Relaxed surfaces of NbMn2C2 (R-3m)

Miller indices refer to the conventional cell with roughly a = 3.0 Å, c = 19.9 Å. A slab's termination, or an adsorbate's site, needn't be the most stable one. Unless it was free, the lattice is the bulk crystal's, which may come from another functional.

A (0001) slab (4 C, 4 Mn and 2 Nb atoms, net moment 10 μB), relaxed in r2SCAN:
10
Lattice="3.0338 0 0 -1.5169 2.6273 0 0 0 26.2274" pbc="T T F"
Mn 0 0 7.421
C 1.517 0.876 8.246
Nb 0 1.752 9.694
C 0 0 11.084
Mn 1.517 0.876 11.997
Mn 0 1.752 14.23
C 0 0 15.143
Nb 1.517 0.876 16.534
C 0 1.752 17.981
Mn 0 0 18.807

A (01-15) slab (10 C, 10 Mn and 5 Nb atoms, net moment 27.9 μB), relaxed in r2SCAN:
25
Lattice="3.0338 0 0 1.5169 8.1124 0 0 0 24.0829" pbc="T T F"
C 3.034 0.791 7.536
C 3.034 3.97 7.455
Mn 1.517 5.211 7.531
Nb 1.517 2.389 7.627
Mn 3.034 7.682 7.892
Mn 3.034 3.933 9.609
Nb 3.034 1.009 9.834
C 1.517 2.629 9.758
C 3.034 7.48 9.843
Mn 1.517 6.254 10.072
Mn 1.517 2.5 11.766
C 1.517 6.061 12.024
Nb 3.034 7.716 12.041
C 3.034 1.259 12.059
Mn 3.034 4.82 12.317
Mn 3.034 1.066 14.011
Nb 1.517 6.311 14.249
C 3.034 7.951 14.24
C 3.034 4.691 14.325
Mn 1.517 3.386 14.474
Mn 3.034 7.75 16.191
Nb 3.034 4.93 16.456
C 1.517 6.528 16.547
Mn 3.034 2.108 16.552
C 1.517 3.349 16.628

A (01-18) slab (12 C, 12 Mn and 6 Nb atoms, net moment 33.7 μB), relaxed in r2SCAN:
30
Lattice="3.0338 0 0 0 9.7838 0 0 0 24.8113" pbc="T T F"
C 1.517 4.494 7.347
Mn 0 3.215 7.376
Nb 0 6.015 7.817
C 1.517 7.589 8.031
Mn 0 8.784 8.365
Mn 1.517 1.249 9.267
C 0 2.5 9.277
Nb 1.517 4.101 9.627
C 0 5.714 9.927
Mn 1.517 7.023 10.108
C 1.517 0.641 11.106
Mn 0 9.173 11.091
Nb 0 2.259 11.49
C 1.517 3.86 11.868
Mn 0 5.14 11.859
C 0 8.559 12.943
Mn 1.517 7.278 12.952
Nb 1.517 0.376 13.321
C 0 1.994 13.706
Mn 1.517 3.245 13.72
Mn 0 5.396 14.704
C 1.517 6.704 14.884
Nb 0 8.318 15.185
C 1.517 0.135 15.534
Mn 0 1.386 15.545
Mn 1.517 3.635 16.447
C 0 4.83 16.78
Nb 1.517 6.404 16.994
Mn 1.517 9.204 17.435
C 0 7.925 17.464

A (0 1 -1 11) slab (14 C, 14 Mn and 7 Nb atoms, net moment 39.6 μB), relaxed in r2SCAN:
35
Lattice="3.0338 0 0 1.5169 11.8085 0 0 0 25.6383" pbc="T T F"
Mn 3.034 2.733 7.367
C 1.517 3.977 7.541
Nb 3.034 5.395 8.261
C 1.517 6.913 8.725
Mn 1.517 0.426 8.948
C 3.034 1.66 9.095
Mn 3.034 8.038 9.236
Nb 1.517 3.202 9.729
C 3.034 4.749 10.284
Mn 1.517 10.108 10.466
Mn 1.517 6.012 10.686
C 3.034 11.347 10.669
Nb 3.034 1.083 11.282
C 1.517 2.613 11.904
Mn 3.034 7.987 11.998
Mn 3.034 3.877 12.099
C 1.517 9.224 12.202
Nb 3.034 10.757 12.819
C 3.034 0.481 13.436
Mn 1.517 5.828 13.539
Mn 1.517 1.718 13.64
C 3.034 7.092 13.734
Nb 1.517 8.622 14.357
Mn 3.034 3.693 14.952
C 3.034 10.166 14.97
Mn 1.517 11.405 15.173
C 1.517 4.956 15.355
Nb 3.034 6.503 15.909
Mn 1.517 1.667 16.403
C 1.517 8.045 16.543
Mn 3.034 9.279 16.691
C 3.034 2.792 16.914
Nb 1.517 4.309 17.377
C 3.034 5.727 18.098
Mn 1.517 6.972 18.272
